Relaxed structures from a DFT study of interstitial C at the Si core of the basal 90° Shockley partial in SiC (P63mc)

They can include metastable forms and reference structures, such as a clean host or a free molecule. Learned potentials proposed many of the starting structures, and made any amorphous part.

The defect in the dipole's cell (C449Si448), relaxed in r2SCAN:
897
Lattice="19.5527 -20.1928 -1.5565 17.7566 20.1928 1.5522 0 0 12.3107" pbc="T T T"
Si 8.977 -2.386 -0.185
C 8.893 -5.502 -0.064
C 17.572 -17.969 -0.006
Si 19.364 -17.344 -0.003
C 19.449 -15.45 -0.007
Si 15.933 -14.799 -0.005
Si 21.238 -14.823 -0.009
C 15.967 -12.909 -0.007
C 21.281 -12.92 -0.012
Si 14.203 -12.278 -0.01
Si 19.509 -12.288 -0.011
Si 24.852 -12.309 -0.02
C 14.204 -10.404 -0.013
C 19.522 -10.395 -0.012
C 24.867 -10.397 -0.016
Si 12.43 -9.792 -0.015
Si 17.743 -9.767 -0.012
Si 23.088 -9.75 -0.013
Si 28.435 -9.764 -0.018
C 12.414 -7.918 -0.02
C 17.725 -7.873 -0.011
C 23.086 -7.836 -0.012
C 28.449 -7.838 -0.012
Si 8.886 -7.351 -0.037
Si 14.175 -7.284 -0.013
Si 19.496 -7.239 -0.011
Si 24.871 -7.186 -0.013
Si 30.246 -7.223 -0.012
C 14.135 -5.407 -0.01
C 19.445 -5.348 -0.01
C 24.852 -5.267 -0.012
C 30.282 -5.321 -0.009
Si 10.648 -4.887 -0.02
Si 5.411 -4.81 -0.021
Si 15.88 -4.749 -0.008
Si 21.212 -4.701 -0.013
Si 32.097 -4.71 -0.004
Si 26.648 -4.581 0.004
C 10.656 -3.056 -0.01
C 5.493 -2.924 -0.018
C 15.778 -2.858 -0.001
C 21.094 -2.806 -0.015
C 32.195 -2.81 0.003
Si 13.992 -2.255 0.002
Si 3.793 -2.237 0.013
Si 19.272 -2.196 -0.008
Si 30.409 -2.154 -0.013
Si 24.685 -2.09 -0.012
C 13.786 -0.368 0.027
C 19.048 -0.311 0
C 30.703 -0.261 0.016
C 36.007 -0.308 0.005
C 26.611 -2.612 0.052
C 4.055 -0.344 0.075
Si 5.932 0.244 0.125
Si 11.991 0.227 0.071
Si 27.342 0.541 0.443
Si 9.406 0.204 1.202
C 8.075 -3.026 1.363
Si 25.13 0.527 1.368
C 8.965 2.094 1.413
C 20.228 -17.98 1.539
Si 22.036 -17.362 1.54
C 22.115 -15.465 1.532
C 16.803 -15.434 1.533
Si 23.916 -14.85 1.523
Si 18.581 -14.809 1.532
C 13.323 -12.883 1.531
C 18.621 -12.912 1.529
C 23.951 -12.938 1.521
Si 16.855 -12.282 1.529
Si 22.177 -12.293 1.526
C 11.549 -10.409 1.525
C 16.86 -10.399 1.527
C 22.193 -10.391 1.526
C 27.54 -10.411 1.52
Si 9.773 -9.803 1.52
Si 15.085 -9.778 1.527
Si 20.411 -9.76 1.528
Si 25.763 -9.752 1.523
C 9.767 -7.94 1.509
C 15.066 -7.895 1.525
C 20.398 -7.859 1.528
C 25.768 -7.827 1.526
Si 11.533 -7.325 1.524
Si 16.829 -7.257 1.528
Si 22.176 -7.219 1.527
Si 27.554 -7.183 1.525
C 6.259 -5.452 1.516
C 11.513 -5.464 1.528
C 16.779 -5.371 1.53
C 22.132 -5.322 1.526
C 27.565 -5.257 1.532
Si 8.033 -4.875 1.457
Si 13.246 -4.788 1.528
Si 18.534 -4.725 1.53
Si 23.909 -4.662 1.522
Si 29.396 -4.663 1.531
C 2.893 -2.87 1.544
C 13.171 -2.898 1.54
C 18.419 -2.832 1.533
C 23.799 -2.765 1.518
C 29.471 -2.767 1.543
Si 6.375 -2.356 1.527
Si 11.399 -2.312 1.525
Si 16.615 -2.217 1.54
Si 21.954 -2.17 1.524
Si 33.135 -2.185 1.543
C 21.695 -0.288 1.525
C 33.379 -0.291 1.535
Si 19.894 0.331 1.537
Si 35.169 0.33 1.543
C 14.379 2.176 1.549
C 19.717 2.224 1.538
C 24.913 2.378 1.533
Si 5.178 2.797 1.546
Si 10.75 2.755 1.515
Si 16.149 2.821 1.544
Si 21.457 2.873 1.534
C 5.245 4.697 1.537
C 10.685 4.657 1.53
C 16.064 4.711 1.54
C 21.388 4.758 1.54
Si 7.053 5.307 1.509
Si 12.466 5.313 1.538
Si 17.832 5.357 1.539
Si 23.137 5.418 1.545
Si 28.42 5.46 1.549
C 7.075 7.229 1.526
C 12.442 7.222 1.539
C 17.795 7.252 1.54
C 23.113 7.294 1.543
C 28.422 7.323 1.543
Si 10.653 7.85 1.537
Si 16.011 7.868 1.541
Si 21.337 7.895 1.54
Si 26.648 7.919 1.542
C 10.659 9.766 1.541
C 16.008 9.762 1.543
C 21.328 9.771 1.54
C 26.643 9.78 1.535
Si 14.23 10.397 1.543
Si 19.557 10.399 1.542
Si 24.868 10.389 1.537
C 14.256 12.302 1.547
C 19.574 12.289 1.544
C 24.868 12.255 1.534
Si 16.043 12.926 1.547
Si 21.349 12.902 1.541
C 21.392 14.783 1.544
Si 27.685 -2.075 1.605
C 11.156 -0.423 1.592
C 1.345 -0.317 1.558
C 16.393 -0.332 1.559
Si 3.151 0.303 1.572
Si 14.57 0.283 1.583
Si 29.964 0.378 1.589
C 3.349 2.195 1.555
C 30.077 2.282 1.571
Si 31.851 2.887 1.556
Si 26.65 3.006 1.593
C 31.915 4.775 1.55
C 26.656 4.858 1.57
C 16.102 14.82 1.552
Si 17.896 15.449 1.552
C 18.01 17.345 1.56
Si 16.261 17.989 1.56
C 6.745 -0.521 1.761
C 28.206 -0.236 1.866
C 8.278 -0.526 2.473
Si 8.811 -2.357 2.906
Si 8.885 -7.337 3.044
C 8.882 -5.478 3.019
Si 10.622 -4.831 3.049
Si 24.695 -2.113 3.033
C 24.419 -0.227 2.979
Si 22.563 0.367 3.034
Si 7.939 2.718 2.973
C 7.951 4.641 3.026
C 17.574 -17.966 3.077
Si 19.363 -17.341 3.077
C 19.448 -15.448 3.072
Si 15.947 -14.782 3.073
Si 21.237 -14.822 3.069
C 15.975 -12.898 3.07
C 21.28 -12.919 3.066
Si 14.207 -12.278 3.07
Si 19.509 -12.287 3.068
Si 24.853 -12.311 3.058
C 14.206 -10.406 3.068
C 19.521 -10.395 3.067
C 24.868 -10.398 3.062
Si 12.432 -9.795 3.064
Si 17.743 -9.767 3.068
Si 23.086 -9.754 3.065
Si 28.434 -9.762 3.06
C 12.421 -7.927 3.059
C 17.724 -7.874 3.067
C 23.082 -7.842 3.066
C 28.446 -7.832 3.066
Si 14.177 -7.285 3.063
Si 19.495 -7.24 3.067
Si 24.864 -7.195 3.064
Si 30.242 -7.212 3.074
C 14.138 -5.408 3.064
C 19.444 -5.35 3.068
C 24.84 -5.282 3.063
C 30.273 -5.295 3.085
Si 5.412 -4.815 3.065
Si 15.879 -4.748 3.069
Si 21.21 -4.703 3.066
Si 32.097 -4.704 3.078
Si 26.632 -4.62 3.062
C 5.499 -2.938 3.074
C 10.578 -2.937 3.056
C 15.775 -2.855 3.076
C 21.094 -2.809 3.066
C 32.194 -2.808 3.09
C 26.581 -2.689 3.063
Si 3.787 -2.246 3.084
Si 13.983 -2.249 3.084
Si 19.273 -2.198 3.071
Si 30.425 -2.115 3.084
C 13.699 -0.368 3.139
C 3.971 -0.348 3.116
C 19.056 -0.314 3.073
C 36.012 -0.305 3.091
C 30.841 -0.249 3.081
Si 5.765 0.241 3.149
Si 0.507 0.32 3.103
Si 17.25 0.311 3.085
Si 32.582 0.356 3.085
C 6.065 2.132 3.07
C 11.659 2.118 3.086
C 17.067 2.204 3.08
C 22.348 2.253 3.071
C 32.71 2.252 3.09
C 27.524 2.386 3.145
Si 13.45 2.78 3.088
Si 18.819 2.845 3.075
Si 24.063 2.934 3.079
Si 34.484 2.868 3.086
Si 29.278 3.002 3.1
C 13.374 4.678 3.079
C 18.735 4.732 3.077
C 24.023 4.807 3.087
C 29.295 4.854 3.086
Si 9.756 5.277 3.064
Si 15.153 5.334 3.08
Si 20.492 5.38 3.076
Si 31.067 5.436 3.087
Si 25.771 5.461 3.094
C 9.756 7.205 3.074
C 15.121 7.236 3.08
C 20.458 7.268 3.078
C 25.763 7.324 3.085
Si 7.976 7.862 3.068
Si 13.332 7.856 3.08
Si 18.679 7.881 3.079
Si 23.988 7.916 3.08
Si 29.308 7.921 3.082
C 13.334 9.76 3.082
C 18.672 9.767 3.08
C 23.982 9.779 3.077
Si 11.556 10.41 3.082
Si 16.899 10.398 3.082
Si 22.21 10.397 3.078
C 11.577 12.329 3.089
C 16.922 12.295 3.085
C 22.218 12.276 3.08
Si 13.373 12.941 3.087
Si 18.702 12.919 3.084
Si 23.992 12.873 3.072
C 13.425 14.839 3.093
C 18.758 14.808 3.089
Si 20.542 15.429 3.086
Si 15.232 15.46 3.093
C 15.343 17.358 3.1
Si 18.915 17.979 3.1
Si 11.82 0.218 3.187
Si 27.894 0.584 3.49
Si 8.339 0.213 4.295
C 8.06 -3.006 4.496
Si 29.994 0.543 4.532
C 8.793 2.081 4.503
C 20.223 -17.979 4.617
Si 22.031 -17.359 4.617
C 22.113 -15.464 4.608
C 16.799 -15.437 4.613
Si 18.579 -14.811 4.612
Si 23.915 -14.849 4.599
C 13.318 -12.892 4.609
C 18.62 -12.914 4.609
C 23.951 -12.938 4.597
Si 16.854 -12.283 4.61
Si 22.176 -12.294 4.604
C 11.549 -10.41 4.603
C 16.86 -10.399 4.608
C 22.192 -10.393 4.604
C 27.539 -10.412 4.596
Si 9.774 -9.805 4.596
Si 15.085 -9.777 4.607
Si 20.411 -9.76 4.606
Si 25.762 -9.754 4.601
C 9.768 -7.942 4.583
C 15.065 -7.893 4.604
C 20.398 -7.858 4.606
C 25.765 -7.829 4.604
Si 11.531 -7.322 4.589
Si 16.828 -7.257 4.606
Si 22.176 -7.219 4.605
Si 27.551 -7.184 4.606
C 6.26 -5.459 4.598
C 11.511 -5.458 4.582
C 16.778 -5.372 4.608
C 22.135 -5.32 4.605
C 27.544 -5.25 4.613
Si 8.024 -4.866 4.556
Si 13.252 -4.799 4.603
Si 18.533 -4.726 4.608
Si 23.915 -4.663 4.603
Si 29.349 -4.613 4.609
C 2.895 -2.864 4.625
C 13.185 -2.919 4.612
C 18.418 -2.833 4.61
C 23.824 -2.752 4.599
C 29.347 -2.63 4.613
Si 11.418 -2.365 4.626
Si 6.379 -2.297 4.61
Si 16.616 -2.218 4.614
Si 21.964 -2.169 4.601
Si 33.141 -2.181 4.62
C 16.405 -0.332 4.62
C 21.724 -0.286 4.582
C 33.382 -0.288 4.633
Si 14.595 0.285 4.638
Si 19.903 0.332 4.602
Si 35.169 0.334 4.633
Si 25.103 0.409 4.575
C 3.362 2.189 4.64
C 14.395 2.178 4.621
C 19.716 2.223 4.611
C 24.944 2.303 4.617
C 30.144 2.398 4.633
Si 10.681 2.683 4.598
Si 5.198 2.783 4.631
Si 16.157 2.824 4.618
Si 21.454 2.871 4.606
Si 31.896 2.937 4.63
Si 26.649 3.003 4.642
C 10.652 4.617 4.609
C 5.251 4.687 4.617
C 16.068 4.713 4.617
C 21.385 4.757 4.613
C 31.938 4.809 4.625
C 26.65 4.855 4.637
Si 7.06 5.293 4.588
Si 12.449 5.293 4.615
Si 17.834 5.358 4.616
Si 23.129 5.428 4.612
Si 28.419 5.456 4.629
C 7.078 7.221 4.603
C 12.434 7.212 4.617
C 17.797 7.253 4.617
C 23.109 7.301 4.615
C 28.421 7.321 4.623
Si 10.65 7.85 4.614
Si 16.012 7.869 4.618
Si 21.334 7.898 4.616
Si 26.647 7.926 4.619
C 10.658 9.767 4.618
C 16.008 9.763 4.62
C 21.326 9.773 4.617
C 26.643 9.783 4.612
Si 14.232 10.399 4.621
Si 19.556 10.4 4.62
Si 24.868 10.393 4.614
C 14.258 12.304 4.625
C 19.573 12.289 4.622
C 24.869 12.261 4.61
Si 16.045 12.926 4.625
Si 21.347 12.902 4.62
C 16.104 14.82 4.63
C 21.392 14.782 4.623
Si 17.898 15.45 4.63
C 18.013 17.347 4.639
Si 16.264 17.991 4.639
Si 27.387 -2.083 4.653
C 6.594 -0.402 4.691
C 1.357 -0.316 4.654
Si 3.178 0.299 4.674
C 11.026 -0.536 4.835
C 26.85 -0.241 4.762
C 9.484 -0.555 5.513
Si 8.977 -2.386 5.971
Si 21.237 -14.825 6.149
C 15.965 -12.911 6.147
C 21.28 -12.921 6.144
Si 14.201 -12.282 6.148
Si 19.509 -12.289 6.147
Si 24.851 -12.31 6.135
C 14.203 -10.407 6.145
C 19.521 -10.396 6.146
C 24.866 -10.398 6.14
Si 12.429 -9.792 6.142
Si 17.743 -9.768 6.146
Si 23.085 -9.754 6.143
Si 28.435 -9.767 6.136
C 12.414 -7.918 6.136
C 17.725 -7.874 6.145
C 23.08 -7.843 6.144
C 28.449 -7.84 6.139
Si 8.885 -7.351 6.119
Si 14.174 -7.284 6.143
Si 19.495 -7.24 6.146
Si 24.863 -7.199 6.144
Si 30.242 -7.217 6.135
C 8.893 -5.502 6.092
C 14.135 -5.407 6.146
C 19.444 -5.349 6.146
C 24.837 -5.286 6.148
C 30.273 -5.3 6.131
Si 10.648 -4.887 6.136
Si 5.412 -4.81 6.135
Si 15.88 -4.749 6.148
Si 21.211 -4.702 6.144
Si 32.092 -4.7 6.145
C 10.656 -3.056 6.146
C 5.493 -2.924 6.138
C 21.096 -2.806 6.141
C 32.177 -2.796 6.144
Si 19.272 -2.197 6.147
Si 30.396 -2.117 6.139
C 19.053 -0.311 6.144
C 24.299 -0.233 6.129
C 30.69 -0.225 6.119
Si 22.506 0.366 6.139
Si 32.513 0.362 6.147
C 11.687 2.119 6.141
C 22.334 2.258 6.144
Si 7.95 2.722 6.091
Si 24.041 2.96 6.133
C 7.954 4.644 6.126
C 24.014 4.824 6.143
Si 9.756 5.28 6.144
Si 7.976 7.861 6.145
C 17.563 -17.97 6.158
Si 19.359 -17.345 6.157
C 19.446 -15.452 6.152
Si 15.93 -14.802 6.15
Si 26.63 -4.635 6.174
C 15.778 -2.858 6.154
C 26.575 -2.704 6.22
Si 13.992 -2.255 6.157
Si 3.793 -2.237 6.17
Si 24.667 -2.116 6.171
C 13.785 -0.368 6.181
C 4.055 -0.344 6.232
C 36.001 -0.305 6.175
Si 11.991 0.227 6.225
Si 0.493 0.322 6.182
Si 17.239 0.311 6.16
C 6.096 2.141 6.186
C 17.063 2.204 6.158
C 32.698 2.251 6.168
C 27.49 2.378 6.189
Si 13.462 2.792 6.151
Si 18.817 2.844 6.152
Si 34.478 2.865 6.169
Si 29.268 2.957 6.174
C 13.379 4.685 6.154
C 18.735 4.732 6.154
C 29.283 4.823 6.17
Si 15.156 5.337 6.154
Si 20.492 5.38 6.152
Si 31.059 5.423 6.164
Si 25.764 5.474 6.16
C 9.757 7.206 6.151
C 15.122 7.238 6.156
C 20.459 7.268 6.155
C 25.761 7.331 6.158
Si 13.333 7.855 6.154
Si 18.679 7.881 6.156
Si 23.986 7.918 6.155
Si 29.308 7.921 6.161
C 13.335 9.759 6.157
C 18.672 9.767 6.158
C 23.981 9.781 6.153
Si 11.557 10.408 6.157
Si 16.899 10.398 6.16
Si 22.209 10.398 6.156
C 11.58 12.324 6.16
C 16.922 12.296 6.163
C 22.218 12.275 6.157
Si 13.375 12.941 6.164
Si 18.702 12.92 6.163
Si 23.993 12.87 6.152
C 13.428 14.84 6.169
C 18.759 14.809 6.167
Si 20.543 15.432 6.165
Si 15.233 15.461 6.169
C 15.346 17.358 6.176
Si 18.917 17.98 6.181
Si 5.932 0.244 6.281
Si 27.263 0.558 6.368
Si 9.406 0.204 7.357
C 8.075 -3.026 7.518
Si 8.033 -4.875 7.612
C 8.965 2.094 7.568
C 20.224 -17.982 7.697
Si 22.034 -17.363 7.697
C 22.114 -15.467 7.688
C 16.789 -15.444 7.69
Si 23.915 -14.851 7.679
Si 18.572 -14.814 7.689
C 13.317 -12.899 7.686
C 18.617 -12.917 7.685
C 23.951 -12.939 7.677
Si 16.85 -12.289 7.686
Si 22.176 -12.295 7.682
C 11.549 -10.413 7.682
C 16.859 -10.403 7.684
C 22.192 -10.393 7.683
C 27.541 -10.413 7.675
Si 9.773 -9.806 7.677
Si 15.084 -9.78 7.683
Si 20.411 -9.761 7.684
Si 25.762 -9.755 7.679
C 9.767 -7.942 7.665
C 15.066 -7.896 7.681
C 20.397 -7.859 7.684
C 25.768 -7.833 7.681
Si 11.532 -7.325 7.681
Si 16.828 -7.258 7.684
Si 22.175 -7.22 7.684
Si 27.558 -7.198 7.683
C 6.26 -5.453 7.671
C 11.513 -5.465 7.684
C 16.778 -5.371 7.686
C 22.131 -5.323 7.684
C 27.572 -5.285 7.688
Si 13.246 -4.788 7.684
Si 18.534 -4.725 7.685
Si 23.909 -4.666 7.689
Si 29.399 -4.68 7.687
C 2.892 -2.87 7.7
C 13.171 -2.898 7.696
C 18.419 -2.831 7.687
C 23.798 -2.767 7.695
C 29.473 -2.781 7.689
Si 6.375 -2.356 7.683
Si 11.399 -2.312 7.681
Si 16.615 -2.217 7.694
Si 21.951 -2.168 7.686
Si 33.119 -2.184 7.695
Si 27.678 -2.142 7.714
C 11.156 -0.422 7.747
C 1.344 -0.317 7.716
C 16.393 -0.331 7.71
C 21.676 -0.285 7.672
C 28.209 -0.277 7.677
C 33.319 -0.287 7.707
Si 3.151 0.303 7.729
Si 14.57 0.283 7.736
Si 19.882 0.332 7.685
Si 35.139 0.331 7.709
Si 29.938 0.383 7.702
Si 25.024 0.587 7.651
C 3.349 2.194 7.712
C 14.379 2.176 7.703
C 19.713 2.225 7.69
C 30.072 2.272 7.707
C 24.877 2.433 7.688
Si 5.178 2.797 7.702
Si 10.75 2.755 7.67
Si 16.149 2.821 7.698
Si 21.451 2.878 7.687
Si 31.847 2.884 7.706
Si 26.621 3.06 7.7
C 5.244 4.697 7.693
C 10.685 4.657 7.685
C 16.064 4.711 7.695
C 21.386 4.761 7.691
C 31.91 4.77 7.703
C 26.646 4.888 7.701
Si 7.053 5.307 7.664
Si 12.467 5.312 7.693
Si 17.833 5.357 7.694
Si 23.133 5.425 7.693
Si 28.42 5.458 7.706
C 7.075 7.228 7.681
C 12.443 7.222 7.694
C 17.796 7.252 7.695
C 23.112 7.299 7.694
C 28.423 7.322 7.7
Si 10.653 7.849 7.691
Si 16.011 7.868 7.696
Si 21.335 7.896 7.694
Si 26.647 7.921 7.7
C 10.659 9.764 7.694
C 16.008 9.762 7.698
C 21.327 9.772 7.695
C 26.644 9.78 7.691
Si 14.231 10.397 7.698
Si 19.556 10.4 7.697
Si 24.867 10.389 7.692
C 14.257 12.302 7.701
C 19.574 12.289 7.7
C 24.868 12.255 7.689
Si 16.044 12.927 7.703
Si 21.349 12.903 7.697
C 16.103 14.821 7.707
C 21.393 14.783 7.7
Si 17.896 15.449 7.707
C 18.009 17.346 7.716
Si 16.26 17.991 7.717
C 6.746 -0.521 7.916
C 8.279 -0.526 8.629
Si 27.194 0.591 8.915
Si 8.811 -2.357 9.061
Si 7.939 2.718 9.128
C 17.56 -17.972 9.231
Si 19.355 -17.345 9.232
C 19.443 -15.452 9.227
Si 15.926 -14.804 9.229
Si 21.234 -14.824 9.225
C 15.965 -12.913 9.225
C 21.278 -12.921 9.221
Si 14.201 -12.286 9.225
Si 19.507 -12.29 9.224
Si 24.854 -12.311 9.213
C 14.205 -10.411 9.222
C 19.521 -10.396 9.223
C 24.868 -10.399 9.218
Si 12.432 -9.797 9.219
Si 17.742 -9.769 9.223
Si 23.088 -9.753 9.22
Si 28.435 -9.766 9.217
C 12.421 -7.928 9.214
C 17.724 -7.875 9.223
C 23.085 -7.84 9.221
C 28.449 -7.841 9.224
Si 8.885 -7.338 9.199
Si 14.177 -7.285 9.218
Si 19.495 -7.239 9.223
Si 24.87 -7.192 9.221
Si 30.246 -7.228 9.223
C 8.882 -5.478 9.175
C 14.138 -5.408 9.219
C 19.443 -5.349 9.224
C 24.852 -5.279 9.22
C 30.283 -5.329 9.227
Si 5.412 -4.816 9.221
Si 10.622 -4.831 9.204
Si 15.879 -4.747 9.225
Si 21.21 -4.702 9.223
Si 32.096 -4.711 9.229
Si 26.656 -4.617 9.22
C 5.499 -2.938 9.23
C 10.578 -2.937 9.211
C 15.775 -2.854 9.231
C 21.09 -2.808 9.223
C 32.193 -2.81 9.236
C 26.64 -2.689 9.218
Si 3.788 -2.247 9.239
Si 13.983 -2.249 9.239
Si 19.27 -2.195 9.227
Si 24.717 -2.091 9.213
C 19.045 -0.311 9.225
C 35.997 -0.306 9.246
C 24.287 -0.214 9.177
Si 17.245 0.312 9.238
Si 22.494 0.371 9.205
C 6.065 2.131 9.225
C 11.66 2.118 9.241
C 17.065 2.205 9.234
C 22.325 2.263 9.227
C 27.475 2.385 9.208
Si 13.45 2.78 9.243
Si 18.817 2.846 9.23
Si 29.243 2.939 9.238
Si 34.459 2.858 9.247
Si 24.029 2.972 9.245
C 7.951 4.64 9.181
C 13.375 4.678 9.234
C 18.735 4.733 9.232
C 24.011 4.832 9.241
C 29.28 4.81 9.24
Si 9.756 5.276 9.219
Si 15.154 5.333 9.235
Si 20.493 5.381 9.232
Si 31.051 5.413 9.243
C 9.757 7.204 9.229
C 15.121 7.236 9.235
C 20.46 7.269 9.233
C 25.765 7.318 9.242
Si 7.977 7.861 9.223
Si 13.333 7.855 9.235
Si 18.68 7.881 9.234
Si 23.989 7.912 9.236
Si 29.307 7.915 9.24
C 13.335 9.759 9.237
C 18.672 9.767 9.236
C 23.983 9.776 9.232
Si 11.556 10.408 9.233
Si 16.898 10.398 9.237
Si 22.21 10.396 9.234
C 11.577 12.326 9.233
C 16.922 12.296 9.24
C 22.219 12.275 9.235
Si 13.372 12.942 9.238
Si 18.701 12.919 9.24
Si 23.992 12.872 9.228
C 13.422 14.842 9.241
C 18.758 14.808 9.244
Si 20.542 15.429 9.242
Si 15.228 15.463 9.245
Si 30.41 -2.16 9.255
C 13.7 -0.367 9.294
C 3.973 -0.349 9.27
C 30.668 -0.259 9.28
Si 5.766 0.241 9.304
Si 11.821 0.218 9.342
Si 0.5 0.319 9.258
Si 32.484 0.347 9.262
C 32.672 2.238 9.25
Si 25.77 5.455 9.255
C 15.333 17.363 9.25
Si 18.914 17.979 9.256
C 26.712 -0.173 10.443
Si 8.34 0.213 10.45
C 9.768 -7.944 10.738
Si 11.531 -7.323 10.744
C 11.511 -5.459 10.737
Si 8.024 -4.866 10.711
C 8.06 -3.006 10.651
C 21.671 -0.284 10.745
Si 25.047 0.467 10.737
C 8.794 2.081 10.659
Si 7.06 5.293 10.743
C 20.223 -17.98 10.768
Si 22.032 -17.359 10.77
C 22.114 -15.464 10.761
C 16.792 -15.443 10.767
Si 18.574 -14.814 10.766
Si 23.915 -14.849 10.753
C 13.318 -12.897 10.765
C 18.617 -12.916 10.763
C 23.951 -12.938 10.752
Si 16.85 -12.288 10.763
Si 22.177 -12.293 10.758
C 11.549 -10.414 10.757
C 16.859 -10.402 10.761
C 22.193 -10.391 10.759
C 27.54 -10.413 10.753
Si 9.774 -9.807 10.751
Si 15.084 -9.778 10.76
Si 20.412 -9.759 10.761
Si 25.763 -9.752 10.757
C 15.065 -7.894 10.758
C 20.4 -7.857 10.761
C 25.768 -7.829 10.76
Si 16.828 -7.257 10.761
Si 22.179 -7.216 10.76
Si 27.553 -7.18 10.764
C 6.26 -5.46 10.753
C 16.777 -5.371 10.763
C 22.139 -5.316 10.76
C 27.56 -5.251 10.771
Si 13.252 -4.799 10.758
Si 18.533 -4.725 10.763
Si 23.922 -4.655 10.756
Si 29.385 -4.652 10.763
C 2.894 -2.864 10.779
C 13.186 -2.919 10.767
C 18.417 -2.831 10.766
C 23.828 -2.751 10.751
C 29.433 -2.76 10.767
Si 11.418 -2.365 10.781
Si 6.379 -2.298 10.765
Si 16.616 -2.217 10.77
Si 21.961 -2.163 10.756
Si 33.132 -2.19 10.776
Si 27.549 -1.989 10.816
C 6.595 -0.402 10.846
C 1.359 -0.318 10.804
C 16.405 -0.331 10.777
C 33.345 -0.295 10.783
Si 3.178 0.298 10.827
Si 14.595 0.285 10.794
Si 19.878 0.332 10.762
Si 35.146 0.329 10.783
Si 29.815 0.417 10.835
C 3.363 2.189 10.794
C 14.395 2.178 10.777
C 19.708 2.225 10.77
C 24.895 2.345 10.769
C 30.046 2.295 10.792
Si 10.681 2.683 10.754
Si 5.198 2.782 10.786
Si 16.157 2.824 10.774
Si 21.446 2.877 10.77
Si 26.639 2.936 10.806
Si 31.828 2.885 10.787
C 10.652 4.617 10.765
C 5.252 4.687 10.772
C 16.068 4.713 10.772
C 21.384 4.761 10.772
C 26.655 4.814 10.787
C 31.907 4.77 10.783
Si 12.45 5.292 10.77
Si 17.835 5.358 10.772
Si 23.129 5.431 10.778
Si 28.416 5.432 10.785
C 7.078 7.22 10.759
C 12.435 7.211 10.772
C 17.797 7.252 10.773
C 23.109 7.302 10.775
C 28.421 7.305 10.777
Si 10.652 7.85 10.768
Si 16.012 7.869 10.773
Si 21.334 7.898 10.774
Si 26.65 7.916 10.778
C 10.66 9.765 10.772
C 16.008 9.763 10.775
C 21.326 9.773 10.773
C 26.644 9.776 10.769
Si 14.231 10.399 10.775
Si 19.556 10.4 10.775
Si 24.869 10.388 10.77
C 14.256 12.304 10.777
C 19.573 12.289 10.778
C 24.869 12.258 10.766
Si 16.043 12.927 10.779
Si 21.348 12.901 10.775
C 16.101 14.822 10.783
C 21.392 14.781 10.778
Si 17.896 15.45 10.784
C 18.007 17.348 10.792
Si 16.256 17.99 10.793
C 11.027 -0.535 10.991
C 28.068 -0.204 11.213
C 9.485 -0.555 11.668
C 24.246 -0.237 12.25
Si 7.95 2.722 12.247
Si 0.496 0.321 12.329
Si 17.237 0.311 12.322
Si 32.507 0.346 12.321
Si 22.489 0.364 12.283
C 6.096 2.141 12.341
C 11.687 2.119 12.297
C 17.062 2.204 12.316
C 32.677 2.239 12.322
C 22.331 2.258 12.304
Si 13.462 2.792 12.307
Si 18.816 2.844 12.312
Si 29.24 2.942 12.344
Si 34.463 2.859 12.321
Si 24.045 2.957 12.304
C 7.955 4.644 12.281
C 13.379 4.685 12.309
C 18.735 4.732 12.312
C 24.016 4.821 12.313
C 29.284 4.815 12.329
Si 9.757 5.28 12.299
Si 15.157 5.336 12.31
Si 20.492 5.38 12.312
Si 25.778 5.44 12.324
Si 31.052 5.415 12.322
C 9.757 7.207 12.306
C 15.123 7.237 12.311
C 20.459 7.268 12.312
C 25.767 7.31 12.315
Si 7.977 7.861 12.301
Si 13.333 7.855 12.31
Si 18.679 7.881 12.313
Si 23.991 7.909 12.314
Si 29.307 7.915 12.314
C 13.336 9.758 12.312
C 18.672 9.767 12.314
C 23.984 9.775 12.31
Si 11.558 10.405 12.313
Si 16.898 10.398 12.315
Si 22.211 10.395 12.312
C 11.581 12.318 12.317
C 16.921 12.296 12.318
C 22.219 12.273 12.313
Si 13.374 12.939 12.319
Si 18.701 12.919 12.317
Si 23.993 12.869 12.307
C 13.427 14.837 12.323
C 18.757 14.809 12.321
Si 20.542 15.432 12.32
Si 15.231 15.46 12.325
C 15.342 17.358 12.331
Si 18.916 17.979 12.335
C 27.485 2.374 12.384
